Relaxed structures from a DFT study of these cases:
- an As dangling bond (backed by one As, one Ga and one In) with S in place of the As near the interface of Al2O3 on As-terminated In0.5Ga0.5As(001)
- an As dangling bond (backed by one As, one Ga and one In) near the interface of Al2O3 on As-terminated In0.5Ga0.5As(001)

They can include metastable forms and reference structures, such as a clean host or a free molecule. Learned potentials proposed many of the starting structures, and made any amorphous part.

A periodic cell (Al58As55Ga24H3In24O81S, charge -2), relaxed in r2SCAN:
246
Lattice="11.849 0 0 0 11.7451 0 -0.5169 -0.4714 31.2563" pbc="T T T"
As 0.926 0.689 0.228
As 7.969 2.06 0.248
As 4.135 4.67 0.229
As 8.118 7.703 0.253
As 10.617 4.742 0.388
H 5.24 5.681 0.491
As 0.626 6.425 0.486
As 3.463 9.297 0.628
As 9.605 9.658 0.64
In 11.787 2.685 1.579
In 5.787 8.667 1.554
Ga 2.635 11.399 1.613
In 5.724 2.864 1.676
Ga 8.524 11.7 1.734
Ga 8.995 5.862 1.85
Ga 2.594 5.645 1.902
In 11.68 8.528 1.888
As 4.111 1.22 3.013
As 10.082 1.302 3.125
As 7.38 4.335 3.12
As 4.177 7.111 3.175
As 7.262 10.104 3.206
As 1.413 4.034 3.305
As 1.387 10.042 3.312
As 10.126 7.197 3.516
Ga 8.683 2.736 4.587
In 5.657 11.572 4.649
Ga 2.846 2.626 4.677
In 5.7 5.628 4.695
Ga 2.807 8.537 4.681
In 11.576 11.517 4.683
In 11.714 5.554 4.788
Ga 8.641 8.656 4.773
As 1.433 1.176 6.125
As 7.334 1.25 6.092
As 4.141 10.03 6.14
As 4.18 4.084 6.167
As 10.034 4.112 6.159
As 1.477 7.061 6.181
As 7.288 7.117 6.166
As 10.041 10.061 6.214
In 11.683 2.649 7.606
Ga 2.807 5.553 7.631
Ga 8.682 5.626 7.6
In 11.678 8.527 7.621
Ga 2.765 11.442 7.623
Ga 8.673 11.53 7.624
In 5.768 2.645 7.665
In 5.715 8.572 7.665
As 4.16 1.132 9.087
As 10.082 1.191 9.076
As 1.433 4.093 9.091
As 7.347 4.164 9.092
As 4.15 7.027 9.09
As 10.082 7.039 9.073
As 1.421 9.981 9.102
As 7.346 10.034 9.1
Ga 8.737 2.686 10.518
Ga 8.735 8.54 10.537
Ga 2.79 2.579 10.555
In 11.657 5.541 10.572
In 5.738 5.59 10.613
Ga 2.752 8.441 10.564
In 5.747 11.444 10.63
In -0.172 11.466 10.571
As 7.392 1.246 11.989
As 4.135 4.049 12.007
As 1.402 6.969 12.045
As 7.409 7.051 12.01
As 4.163 9.867 11.996
As 10.121 9.965 12.022
As 1.42 1.154 12.06
As 10.136 4.004 12.054
Ga 8.813 5.557 13.434
Ga 2.782 11.316 13.436
Ga 8.796 11.535 13.42
In 5.762 2.638 13.515
Ga 2.649 5.348 13.533
In -0.183 8.439 13.544
In 5.799 8.466 13.529
In -0.08 2.642 13.676
As 4.119 1.088 14.817
As 4.194 6.788 14.79
As 7.299 10.227 14.803
As 7.379 4.202 14.96
As 9.998 7.025 14.987
As 1.46 9.88 14.974
As 10.218 1.019 15.096
As 1.253 4.215 15.245
Ga 8.608 2.509 16.185
Ga 3.056 8.409 16.214
Ga 8.608 8.726 16.185
Ga 2.587 2.381 16.275
In 5.612 11.462 16.447
In 5.705 5.52 16.557
In -0.111 11.111 16.787
In 11.226 6.884 17.397
As 6.594 7.855 17.504
As 4.29 3.468 17.736
As 2.073 0.453 17.777
S 1.938 7.033 17.843
As 4.666 9.421 17.787
H 8.317 0.241 17.901
As 7.288 1.353 17.867
As 10.196 9.288 17.962
As 10.051 4.748 18.379
Al 2.882 5.108 18.697
O 9.716 -0.093 19.749
O 1.466 4.777 19.759
O 4.756 0.469 19.932
O 0.031 2.118 19.894
Al 4.423 2.146 19.914
Al -0.096 3.916 19.9
O 6.917 6.009 19.866
Al 6.958 7.963 19.922
Al 1.529 1.086 20.057
Al 8.676 5.829 20.057
O 6.955 9.755 20.099
O 3.837 5.533 20.265
Al 10.414 1.282 20.413
Al 8.413 10.754 20.39
Al 7.422 1.918 20.458
O 9.125 2.527 20.466
O 8.738 7.616 20.516
O 5.932 2.926 20.637
Al 5.709 10.992 20.637
O 2.762 2.271 20.721
Al 5.474 5.909 20.845
O 7.232 0.243 21.005
Al 2.192 5.946 21.046
O 5.512 7.677 21.127
O 1.004 -0.093 21.235
O 2.65 7.633 21.505
O 11.227 3.851 21.701
O 8.755 5.068 21.683
O 0.442 6.422 21.656
Al 9.8 8.382 21.775
O -0.326 8.911 21.91
O 9.152 10.052 21.875
Al 9.315 3.426 22.027
Al 4.172 8.454 22.025
O 4.71 10.22 21.979
O 10.46 1.054 22.226
Al 2.683 3.091 22.324
Al 6.011 3.426 22.41
O 2.111 4.765 22.404
O 6.189 5.235 22.385
Al 0.603 10.441 22.365
O 7.675 2.579 22.451
Al 1.077 7.888 22.468
O 4.363 2.881 22.703
Al 0.324 5.012 22.67
Al 7.876 6.009 22.943
Al 9.745 11.285 22.99
O 9.245 7.269 23.062
O 1.856 9.473 23.118
Al 11.416 2.133 23.301
O 1.285 2.564 23.296
Al 4.763 11.12 23.582
O 5.837 0.858 23.747
O 9.97 3.121 23.722
O 4.123 7.841 23.739
O 11.324 10.932 23.728
O 8.434 0.13 23.966
Al 7.404 1.618 23.988
O 3.478 0.628 24.136
O 1.285 7.284 24.16
O 6.222 3.211 24.322
O -0.344 5.183 24.331
O 7.056 7.131 24.277
O 6.107 10.114 24.346
Al 4.559 2.105 24.409
O 8.287 4.975 24.404
Al 2.581 8.64 24.587
Al 8.778 7.744 24.721
Al 5.376 7.263 24.821
O 9 9.431 24.759
O 3.743 10.075 24.847
O 3.222 3.372 24.857
Al 9.935 4.463 24.927
Al 7.712 10.523 24.928
O -0.041 1.592 24.98
Al 6.684 4.702 25.129
Al 1.593 2.551 25.203
Al -0.148 -0.116 25.309
O 5.132 5.556 25.318
Al 0.888 6.01 25.408
Al 2.972 -0.199 25.668
O 7.909 1.736 25.798
Al 3.644 4.694 25.906
O 1.29 10.828 25.884
O 2.56 6.015 26.04
O 9.621 6.877 25.971
Al 5.296 9.96 25.97
O 2.397 1.373 26.339
O 4.945 2.023 26.275
O 0.994 3.867 26.256
O 5.306 8.196 26.341
O 2.237 8.549 26.347
O 10.34 0.148 26.447
O 9.856 3.569 26.456
Al 9.54 1.772 26.563
O 7.05 10.407 26.579
Al 6.562 2.381 26.752
O 6.815 4.149 26.777
O 4.354 11.177 26.9
O 0.341 6.733 26.971
Al 10.621 7.576 27.223
O 11.135 9.287 27.255
Al 1.116 9.648 27.322
Al 3.517 2.097 27.528
Al 2.182 7.098 27.506
O 3.525 3.921 27.551
Al 10.619 10.887 27.922
Al 1.127 3.734 28.006
Al 5.22 7.706 28.071
Al 7.667 10.101 28.211
Al 9.701 3.782 28.3
O 3.847 6.622 28.334
O 9.387 2.004 28.351
O 6.902 2.087 28.432
Al 6.763 4.901 28.365
O 6.589 6.637 28.414
O 8.345 8.532 28.352
O 0.457 11.186 28.356
O 1.822 2.196 28.657
O 11.36 4.19 28.68
O 1.757 8.536 28.673
O 9.049 11.173 28.671
Al 4.741 11.281 28.652
O 8.474 4.986 28.766
O 1.708 5.35 28.769
O 10.339 6.845 28.841
O 4.705 9.239 28.816
O 4.45 1.401 28.915
Al 3.618 4.97 29.041
O 6.543 11.243 29.016
Al 8.433 6.925 29.068
Al 8.013 0.866 29.177
O 2.971 11.106 29.235
Al 1.537 0.514 29.345
O 5.457 4.17 29.28
Al -0.06 5.824 29.302
Al 3.054 9.341 29.599
Al 5.673 2.412 29.702
H 9.507 9.399 30.465

A periodic cell (Al58As55Ga24H3In24O81S, charge -1, net moment 1 μB), relaxed in r2SCAN:
246
Lattice="11.849 0 0 0 11.7451 0 -0.5169 -0.4714 31.2563" pbc="T T T"
As 0.943 0.743 0.22
As 7.939 2.077 0.229
As 4.134 4.703 0.191
As 8.116 7.733 0.256
As 10.636 4.814 0.399
H 5.241 5.725 0.4
As 0.657 6.484 0.492
As 3.467 9.346 0.624
As 9.598 9.695 0.644
In 11.796 2.743 1.577
In 5.783 8.708 1.568
Ga 2.645 11.455 1.611
Ga 8.515 -0.001 1.749
In 5.715 2.931 1.689
Ga 2.617 5.697 1.899
Ga 9 5.925 1.864
In 11.685 8.592 1.894
As 4.102 1.289 3.024
As 10.076 1.371 3.121
As 7.38 4.405 3.124
As 4.176 7.172 3.189
As 7.247 10.164 3.217
As 1.413 4.104 3.307
As 1.389 10.116 3.315
As 10.129 7.268 3.527
Ga 8.681 2.814 4.598
Ga 2.839 2.706 4.693
In 5.704 5.701 4.713
Ga 2.8 8.616 4.695
In 5.649 11.648 4.664
In 11.577 11.599 4.689
In 11.716 5.628 4.8
Ga 8.641 8.736 4.785
As 1.412 1.275 6.144
As 7.316 1.344 6.104
As 4.162 4.179 6.186
As 10.018 4.208 6.178
As 1.455 7.159 6.197
As 7.275 7.213 6.182
As 4.12 10.127 6.162
As 10.025 10.162 6.226
Ga 8.656 -0.108 7.643
In 11.666 2.752 7.632
Ga 2.791 5.666 7.648
Ga 8.665 5.733 7.624
In 11.654 8.633 7.641
Ga 2.747 11.557 7.647
In 5.753 2.747 7.683
In 5.705 8.678 7.685
As 4.131 1.264 9.121
As 10.049 1.313 9.105
As 1.404 4.224 9.113
As 7.32 4.276 9.118
As 4.127 7.146 9.113
As 10.038 7.173 9.107
As 1.385 10.106 9.121
As 7.318 10.159 9.127
In 11.639 -0.156 10.597
Ga 2.768 2.737 10.585
Ga 8.707 2.813 10.559
In 5.711 5.711 10.637
In 11.616 5.671 10.585
Ga 2.732 8.584 10.572
Ga 8.693 8.681 10.591
In 5.724 11.58 10.659
As 7.35 1.39 12.039
As 1.342 7.138 12.045
As 4.12 10.017 12.02
As 1.377 1.315 12.068
As 4.114 4.195 12.074
As 10.072 4.184 12.096
As 7.345 7.191 12.055
As 10.066 10.135 12.081
Ga 2.729 11.48 13.437
Ga 8.747 -0.028 13.511
Ga 2.66 5.614 13.514
Ga 8.72 5.712 13.51
In 5.778 2.808 13.6
In -0.209 8.626 13.571
In 5.718 8.597 13.572
In -0.172 2.763 13.658
As 4.087 1.229 14.822
As 7.279 10.305 14.835
As 4.054 7.035 14.907
As 9.977 7.191 15.023
As 1.416 10.085 14.994
As 7.326 4.388 15.084
As 10.142 1.277 15.178
As 1.337 4.27 15.182
Ga 8.573 8.867 16.311
In 5.544 -0.221 16.421
Ga 2.702 2.51 16.421
Ga 2.813 8.56 16.413
Ga 8.74 2.914 16.466
In 5.497 5.651 16.612
In -0.134 6.024 16.656
In -0.179 11.346 16.737
As 6.506 7.938 17.522
H 8.416 0.282 17.723
As 7.33 1.344 17.746
As 2.058 0.558 17.794
As 4.54 3.423 17.77
S 1.534 7.377 17.903
As 10.269 9.437 17.938
As 4.623 9.561 17.901
As 10.03 4.58 18.221
Al 2.994 3.99 19.412
O 9.653 -0.209 19.746
O 1.39 4.655 19.751
O 6.884 5.895 19.813
Al -0.183 3.775 19.856
Al 6.93 7.855 19.898
O 0.003 1.996 19.975
Al 8.642 5.716 19.958
Al 1.575 1.089 20.087
Al 7.483 1.756 20.161
O 6.954 9.626 20.165
O 4.545 0.394 20.301
O 8.762 7.488 20.412
Al 10.417 1.091 20.505
O 9.142 2.364 20.514
O 3.82 5.204 20.512
Al 8.361 10.671 20.46
Al 5.638 10.839 20.578
Al 4.52 2.021 20.697
O 2.744 2.532 20.667
O 6.135 2.827 20.686
O 7.156 0.175 20.912
Al 5.474 5.767 20.856
Al 2.113 5.915 20.948
O 5.472 7.532 21.084
O 1.148 -0.068 21.308
O 2.644 7.561 21.409
O 11.148 3.891 21.596
O 8.745 4.978 21.597
O 0.378 6.436 21.569
Al 9.86 8.267 21.639
O -0.297 8.931 21.838
O 9.138 9.894 21.859
Al 9.342 3.35 22.012
Al 4.158 8.345 21.987
O 4.747 10.065 21.99
O 10.504 0.775 22.281
Al 6.195 3.356 22.439
O 2.006 4.82 22.445
O 6.244 5.158 22.395
Al 1.092 7.887 22.369
Al 0.657 10.433 22.366
O 4.435 2.698 22.467
O 7.808 2.577 22.644
Al 2.718 3.238 22.649
Al 0.212 5.03 22.599
Al 7.934 5.932 22.898
O 9.308 7.186 22.979
O 1.938 9.434 23.033
Al 9.744 10.888 23.188
Al 11.431 1.891 23.314
O 1.253 2.482 23.277
Al 4.803 11.009 23.547
O 5.898 0.774 23.73
O 10.104 3.022 23.677
O 4.117 7.754 23.703
O 11.41 10.753 23.812
O 8.479 0.044 24.001
Al 7.482 1.502 24.001
O 3.539 0.546 24.091
O 1.247 7.322 24.072
O 7.104 7.092 24.212
O 6.124 3.179 24.299
O -0.388 5.197 24.295
O 6.141 10.033 24.349
Al 4.639 1.979 24.397
O 8.325 4.889 24.371
Al 2.595 8.595 24.54
O 9.067 9.458 24.52
O 3.236 3.33 24.587
Al 8.827 7.738 24.608
Al 5.409 7.215 24.763
O 3.777 10.001 24.832
Al 9.972 4.327 24.882
Al 7.724 10.464 24.938
O 0.001 1.429 24.985
Al 6.691 4.655 25.084
Al 1.555 2.431 25.17
O 5.13 5.511 25.252
Al 0.837 6.1 25.298
Al -0.116 -0.252 25.376
Al 3.029 -0.265 25.646
O 7.908 1.687 25.796
Al 3.618 4.638 25.779
O 2.496 5.925 25.924
O 1.366 10.769 25.925
O 9.583 6.986 25.952
Al 5.324 9.877 25.966
O 4.949 1.993 26.237
O 0.996 3.714 26.216
O 2.468 1.334 26.26
O 5.338 8.118 26.3
O 2.251 8.463 26.303
O 9.872 3.485 26.435
O 10.341 0.072 26.469
Al 9.538 1.694 26.581
O 7.118 10.277 26.578
Al 6.562 2.353 26.742
O 6.83 4.116 26.736
O 0.318 6.723 26.888
O 4.42 11.135 26.865
Al 10.611 7.562 27.227
O 11.16 9.265 27.253
Al 1.154 9.577 27.323
O 3.526 3.877 27.429
Al 3.516 2.057 27.509
Al 2.165 7.004 27.452
Al 1.115 3.674 27.954
Al 5.222 7.64 28.031
Al 10.64 10.843 27.972
O 3.85 6.547 28.236
Al 7.7 10.039 28.241
Al 9.704 3.729 28.286
Al 6.768 4.865 28.33
O 6.906 2.046 28.411
O 9.387 1.954 28.356
O 6.603 6.601 28.408
O 8.409 8.485 28.374
O 0.479 11.146 28.367
O 1.861 2.149 28.6
O 1.788 8.464 28.645
Al 4.76 11.238 28.628
O 11.366 4.122 28.668
O 8.476 4.932 28.747
O 1.698 5.307 28.687
O 9.061 11.134 28.701
O 10.36 6.775 28.822
O 4.716 9.176 28.772
O 4.462 1.359 28.881
Al 3.629 4.908 28.955
O 6.556 11.194 28.994
Al 8.452 6.875 29.084
Al 8.009 0.827 29.187
O 5.434 4.12 29.203
O 2.989 11.055 29.182
Al 1.566 0.478 29.338
Al -0.066 5.748 29.332
Al 3.073 9.291 29.575
Al 5.676 2.374 29.686
H 9.509 9.431 30.472

A periodic cell (Al58As55Ga24H3In24O81S), relaxed in r2SCAN:
246
Lattice="11.849 0 0 0 11.7451 0 -0.5169 -0.4714 31.2563" pbc="T T T"
As 0.935 0.741 0.225
As 7.939 2.072 0.238
As 4.134 4.709 0.203
As 8.115 7.739 0.26
As 10.647 4.833 0.406
H 5.243 5.733 0.398
As 0.669 6.5 0.5
As 3.47 9.354 0.634
As 9.598 9.7 0.645
In 11.803 2.755 1.572
In 5.79 8.72 1.567
Ga 2.649 11.467 1.609
In 5.719 2.942 1.69
Ga 8.52 0.005 1.753
Ga 2.623 5.712 1.908
Ga 9.004 5.939 1.866
In 11.69 8.609 1.892
As 4.105 1.304 3.022
As 10.082 1.386 3.119
As 7.386 4.417 3.121
As 4.181 7.189 3.193
As 7.252 10.174 3.221
As 1.417 4.115 3.309
As 1.394 10.133 3.312
As 10.134 7.285 3.523
Ga 8.688 2.831 4.589
Ga 2.848 2.723 4.689
In 5.713 5.716 4.705
Ga 2.805 8.638 4.689
In 11.586 11.618 4.681
In 5.655 11.666 4.655
In 11.719 5.646 4.79
Ga 8.651 8.752 4.781
As 1.421 1.293 6.141
As 7.321 1.364 6.096
As 4.168 4.201 6.181
As 10.021 4.229 6.172
As 1.452 7.185 6.187
As 7.284 7.228 6.176
As 4.124 10.151 6.156
As 10.038 10.181 6.22
Ga 8.667 -0.086 7.62
In 11.674 2.776 7.611
Ga 2.793 5.698 7.62
Ga 8.671 5.751 7.617
In 11.663 8.658 7.64
Ga 2.758 11.584 7.64
In 5.763 2.77 7.669
In 5.715 8.701 7.662
As 4.14 1.297 9.119
As 10.058 1.335 9.086
As 1.406 4.262 9.087
As 7.328 4.293 9.118
As 4.129 7.176 9.087
As 10.035 7.201 9.105
As 1.405 10.13 9.123
As 7.327 10.183 9.104
Ga 2.773 2.795 10.549
Ga 8.722 2.822 10.541
In 5.748 -0.137 10.63
In 11.648 -0.127 10.572
In 5.7 5.738 10.599
In 11.62 5.698 10.561
Ga 2.764 8.617 10.56
Ga 8.682 8.709 10.575
As 1.378 1.384 12.024
As 7.367 1.405 12.037
As 1.359 7.165 12.017
As 7.296 7.231 12.038
As 4.172 10.045 12.018
As 4.122 4.232 12.068
As 10.073 4.207 12.075
As 10.065 10.167 12.056
Ga 2.784 -0.164 13.333
Ga 8.652 5.712 13.428
Ga 8.756 -0.019 13.504
Ga 2.672 5.662 13.486
In -0.2 8.653 13.511
In -0.169 2.799 13.644
In 5.793 2.838 13.572
In 5.739 8.642 13.637
As 4.133 1.247 14.803
As 1.406 10.232 14.833
As 9.957 7.166 14.885
As 7.411 10.277 14.922
As 3.988 7.093 14.955
As 7.318 4.415 15.07
As 10.131 1.327 15.175
As 1.393 4.277 15.172
Ga 2.751 8.788 16.285
In 5.594 -0.219 16.394
Ga 2.783 2.528 16.425
Ga 8.796 8.797 16.354
Ga 8.711 2.939 16.482
In 11.566 5.889 16.485
In 5.518 5.71 16.597
In -0.079 11.486 16.64
As 6.562 7.974 17.513
S 0.801 7.912 17.608
H 8.415 0.326 17.741
As 2.128 0.583 17.792
As 7.31 1.367 17.766
As 4.569 3.5 17.77
As 4.61 9.575 17.869
As 10.768 9.369 17.967
As 10.011 4.557 18.229
Al 3.006 3.967 19.434
O 9.642 -0.278 19.711
O 1.404 4.676 19.737
Al -0.168 3.76 19.848
O 6.879 5.903 19.82
O -0.006 1.97 19.948
Al 6.914 7.854 19.903
Al 8.636 5.721 19.965
Al 1.574 1.073 20.081
Al 7.462 1.76 20.187
O 6.945 9.631 20.17
O 4.541 0.376 20.307
O 8.771 7.497 20.393
Al 10.408 1.041 20.477
O 9.14 2.327 20.504
O 3.819 5.182 20.547
Al 8.344 10.674 20.502
O 2.742 2.513 20.647
Al 5.638 10.838 20.619
Al 4.501 1.989 20.747
O 6.103 2.816 20.701
O 7.149 0.178 20.944
Al 5.474 5.76 20.87
Al 2.121 5.866 21.016
O 5.457 7.528 21.083
O 1.144 -0.097 21.287
O 2.635 7.535 21.399
O 11.148 3.876 21.576
O 8.744 4.963 21.592
O 0.38 6.408 21.587
Al 9.854 8.252 21.649
O -0.303 8.911 21.843
O 9.13 9.876 21.871
Al 9.343 3.326 21.999
Al 4.143 8.333 22
O 4.742 10.05 22.006
O 10.5 0.741 22.261
O 6.242 5.144 22.399
Al 1.084 7.868 22.377
Al 0.658 10.417 22.367
O 4.416 2.675 22.488
Al 6.183 3.344 22.454
O 1.987 4.781 22.48
O 7.8 2.561 22.632
Al 0.186 5.003 22.613
Al 2.713 3.217 22.73
Al 7.931 5.907 22.91
O 9.295 7.169 22.979
O 1.941 9.412 23.026
Al 9.74 10.854 23.211
Al 11.418 1.845 23.321
O 1.243 2.434 23.295
Al 4.799 10.988 23.571
O 5.896 0.757 23.733
O 10.106 3.002 23.661
O 4.109 7.729 23.707
O 11.415 10.74 23.815
O 8.479 0.031 24.004
Al 7.479 1.488 24.004
O 3.538 0.524 24.107
O 1.238 7.308 24.078
O 7.098 7.069 24.218
O 6.122 3.16 24.303
O -0.401 5.176 24.304
Al 4.639 1.952 24.422
O 8.319 4.861 24.375
O 6.141 10.019 24.363
O 9.064 9.445 24.519
O 3.225 3.308 24.604
Al 8.817 7.723 24.614
Al 2.588 8.575 24.553
Al 5.401 7.192 24.772
O 3.774 9.976 24.841
Al 9.965 4.295 24.887
O -0.028 1.404 25.003
Al 7.723 10.455 24.955
Al 6.686 4.634 25.101
Al 1.528 2.396 25.198
O 5.122 5.486 25.258
Al 0.823 6.088 25.307
Al -0.127 -0.283 25.395
Al 3.025 -0.291 25.662
O 7.901 1.667 25.8
Al 3.609 4.62 25.798
O 2.482 5.903 25.928
O 1.361 10.743 25.93
O 9.576 6.973 25.953
Al 5.325 9.853 25.983
O 4.944 1.975 26.25
O 0.981 3.689 26.231
O 2.461 1.308 26.273
O 5.335 8.094 26.306
O 2.245 8.439 26.313
O 9.865 3.457 26.438
O 10.322 0.037 26.478
Al 9.531 1.666 26.592
O 7.118 10.257 26.591
O 6.824 4.093 26.747
Al 6.559 2.329 26.758
O 0.306 6.708 26.893
O 4.42 11.116 26.872
Al 10.597 7.545 27.237
O 11.153 9.246 27.26
Al 1.147 9.554 27.336
O 3.517 3.857 27.441
Al 3.504 2.038 27.527
Al 2.152 6.981 27.466
Al 1.105 3.657 27.969
Al 5.214 7.618 28.04
Al 10.631 10.819 27.987
O 3.842 6.525 28.239
Al 9.696 3.707 28.293
Al 6.761 4.845 28.343
Al 7.696 10.016 28.256
O 9.382 1.931 28.363
O 6.902 2.021 28.424
O 6.596 6.581 28.419
O 8.411 8.463 28.372
O 0.471 11.127 28.371
O 1.855 2.131 28.609
Al 4.755 11.218 28.639
O 11.356 4.101 28.679
O 1.687 5.292 28.694
O 1.78 8.442 28.655
O 9.055 11.113 28.718
O 8.47 4.91 28.756
O 10.351 6.754 28.83
O 4.709 9.156 28.775
O 4.457 1.338 28.891
Al 3.622 4.89 28.969
O 6.55 11.171 29.007
Al 8.447 6.857 29.094
Al 8.003 0.805 29.203
O 5.427 4.097 29.211
O 2.98 11.036 29.179
Al 1.557 0.459 29.345
Al -0.081 5.727 29.351
Al 3.065 9.273 29.581
Al 5.671 2.353 29.698
H 9.507 9.434 30.473

A periodic cell (Al58As55Ga24H3In24O81S), relaxed in HSE06:
246
Lattice="11.849 0 0 0 11.7451 0 -0.5169 -0.4714 31.2563" pbc="T T T"
As 0.933 0.741 0.223
As 7.947 2.078 0.233
As 4.152 4.718 0.198
As 8.117 7.745 0.27
As 10.654 4.832 0.397
H 5.254 5.748 0.392
As 0.661 6.498 0.492
As 3.461 9.341 0.635
As 9.594 9.694 0.651
In 11.808 2.758 1.566
In 5.788 8.728 1.56
Ga 2.655 11.47 1.601
Ga 8.521 0.007 1.749
In 5.716 2.943 1.679
Ga 2.626 5.72 1.893
Ga 9.007 5.933 1.86
In 11.691 8.608 1.882
As 4.112 1.307 3.016
As 10.088 1.389 3.111
As 7.382 4.412 3.11
As 4.188 7.194 3.181
As 7.248 10.178 3.212
As 1.414 4.124 3.297
As 1.391 10.133 3.299
As 10.141 7.284 3.513
Ga 8.69 2.832 4.583
In 5.656 11.668 4.65
Ga 2.846 2.727 4.679
In 5.715 5.72 4.692
Ga 2.805 8.64 4.679
In 11.588 11.618 4.67
In 11.721 5.65 4.783
Ga 8.652 8.752 4.771
As 1.415 1.296 6.132
As 7.318 1.366 6.091
As 4.127 10.154 6.149
As 4.173 4.207 6.17
As 10.027 4.233 6.165
As 1.448 7.189 6.18
As 7.281 7.229 6.167
As 10.043 10.183 6.21
Ga 8.668 -0.085 7.614
In 11.674 2.779 7.605
Ga 2.794 5.702 7.614
Ga 8.672 5.755 7.611
In 11.664 8.662 7.633
Ga 2.758 11.589 7.634
In 5.763 2.776 7.66
In 5.715 8.704 7.652
As 4.145 1.303 9.113
As 10.063 1.338 9.081
As 1.402 4.266 9.081
As 7.323 4.297 9.112
As 4.134 7.181 9.082
As 10.04 7.206 9.1
As 1.4 10.135 9.118
As 7.323 10.184 9.097
Ga 2.774 2.801 10.546
Ga 8.72 2.824 10.536
In 5.75 -0.133 10.621
In 11.648 -0.123 10.569
In 5.7 5.743 10.593
In 11.621 5.704 10.556
Ga 2.765 8.623 10.556
Ga 8.683 8.712 10.571
As 1.374 1.39 12.022
As 7.362 1.406 12.035
As 1.357 7.17 12.014
As 7.29 7.236 12.034
As 4.178 10.053 12.013
As 4.127 4.238 12.066
As 10.076 4.213 12.069
As 10.069 10.171 12.054
Ga 2.789 -0.154 13.329
Ga 8.648 5.713 13.423
Ga 8.755 -0.016 13.504
Ga 2.673 5.669 13.486
In -0.199 8.658 13.507
In -0.172 2.806 13.638
In 5.792 2.84 13.568
In 5.739 8.649 13.632
As 4.134 1.257 14.808
As 1.406 10.237 14.826
As 9.961 7.167 14.878
As 7.402 10.28 14.924
As 3.994 7.104 14.955
As 7.311 4.417 15.069
As 10.134 1.335 15.173
As 1.383 4.285 15.168
Ga 2.753 8.8 16.283
Ga 8.799 8.799 16.341
In 5.593 -0.209 16.394
Ga 2.776 2.543 16.425
Ga 8.712 2.946 16.485
In 11.562 5.897 16.484
In -0.07 -0.248 16.626
In 5.515 5.715 16.593
As 6.556 7.98 17.511
S 0.781 7.928 17.579
H 8.422 0.33 17.739
As 2.137 0.582 17.787
As 7.314 1.368 17.766
As 4.577 3.502 17.767
As 10.771 9.38 17.938
As 4.621 9.579 17.861
As 10.019 4.556 18.231
Al 3.014 3.957 19.444
O 9.634 -0.273 19.716
O 1.414 4.664 19.746
O 6.884 5.907 19.826
Al -0.161 3.752 19.856
Al 6.913 7.852 19.903
O -0.006 1.962 19.951
Al 8.64 5.724 19.97
Al 1.569 1.058 20.08
Al 7.464 1.752 20.19
O 6.945 9.626 20.177
O 4.538 0.362 20.314
O 8.774 7.497 20.394
Al 10.406 1.038 20.484
O 9.14 2.326 20.508
Al 8.342 10.674 20.504
O 3.827 5.174 20.553
Al 5.638 10.83 20.626
O 2.75 2.501 20.657
O 6.101 2.802 20.706
Al 4.505 1.972 20.757
O 7.144 0.171 20.942
Al 5.479 5.757 20.873
Al 2.13 5.854 21.027
O 5.457 7.522 21.087
O 1.126 -0.113 21.281
O 2.639 7.526 21.406
O 11.154 3.867 21.581
O 8.75 4.959 21.594
O 0.394 6.391 21.595
Al 9.841 8.252 21.657
O -0.311 8.891 21.85
O 9.134 9.881 21.871
Al 9.346 3.321 22.001
Al 4.144 8.326 22.005
O 4.742 10.043 22.013
O 10.499 0.74 22.266
O 6.249 5.132 22.398
Al 1.085 7.855 22.378
Al 0.643 10.402 22.364
O 4.422 2.662 22.494
Al 6.187 3.332 22.457
O 1.998 4.769 22.486
O 7.802 2.553 22.635
Al 0.2 4.987 22.621
Al 2.72 3.203 22.724
Al 7.932 5.891 22.913
O 9.268 7.171 22.979
O 1.929 9.403 23.024
Al 9.731 10.851 23.218
Al 11.424 1.843 23.315
O 1.247 2.433 23.291
Al 4.796 10.982 23.578
O 5.897 0.752 23.744
O 10.112 2.997 23.659
O 4.106 7.729 23.712
O 11.405 10.734 23.817
O 8.472 0.026 24.013
Al 7.477 1.488 24.01
O 3.545 0.517 24.112
O 1.24 7.3 24.078
O 7.087 7.036 24.24
O 6.128 3.156 24.306
O -0.395 5.169 24.309
Al 4.641 1.946 24.427
O 8.327 4.852 24.375
O 6.13 10.012 24.369
O 9.041 9.439 24.511
O 3.227 3.298 24.601
Al 8.802 7.716 24.618
Al 2.58 8.572 24.55
Al 5.387 7.181 24.78
O 3.766 9.971 24.844
Al 9.97 4.283 24.885
O -0.013 1.397 24.989
Al 7.709 10.452 24.954
Al 6.683 4.644 25.091
Al 1.537 2.39 25.192
O 5.107 5.476 25.254
Al 0.823 6.091 25.312
Al -0.123 -0.281 25.392
Al 3.026 -0.295 25.664
O 7.901 1.669 25.802
Al 3.595 4.61 25.798
O 2.478 5.9 25.934
O 1.36 10.743 25.932
O 9.578 6.989 25.953
Al 5.318 9.844 25.987
O 0.995 3.679 26.227
O 2.466 1.303 26.27
O 4.944 1.98 26.25
O 5.327 8.087 26.311
O 2.23 8.436 26.305
O 9.867 3.451 26.437
O 10.336 0.052 26.481
Al 9.524 1.668 26.6
O 7.11 10.246 26.589
Al 6.558 2.344 26.748
O 6.823 4.106 26.739
O 0.304 6.707 26.898
O 4.419 11.11 26.87
Al 10.596 7.549 27.238
O 11.151 9.25 27.263
Al 1.143 9.553 27.334
O 3.511 3.854 27.442
Al 3.503 2.035 27.525
Al 2.152 6.984 27.463
Al 1.115 3.654 27.964
Al 5.21 7.615 28.045
Al 10.636 10.825 27.984
O 3.837 6.524 28.242
Al 9.697 3.709 28.294
Al 6.761 4.848 28.339
Al 7.694 10.018 28.252
O 9.378 1.937 28.365
O 6.902 2.025 28.411
O 6.592 6.581 28.427
O 8.404 8.466 28.384
O 0.475 11.121 28.374
O 1.859 2.126 28.606
O 1.789 8.447 28.647
Al 4.757 11.219 28.633
O 11.36 4.099 28.667
O 1.687 5.285 28.696
O 9.053 11.118 28.703
O 8.468 4.913 28.75
O 10.347 6.753 28.825
O 4.712 9.155 28.776
O 4.459 1.337 28.887
Al 3.618 4.888 28.965
O 6.552 11.174 29.001
Al 8.444 6.86 29.097
Al 7.998 0.807 29.194
O 5.429 4.096 29.204
O 2.989 11.038 29.184
Al 1.562 0.456 29.344
Al -0.082 5.724 29.338
Al 3.069 9.275 29.579
Al 5.674 2.354 29.684
H 9.488 9.438 30.477
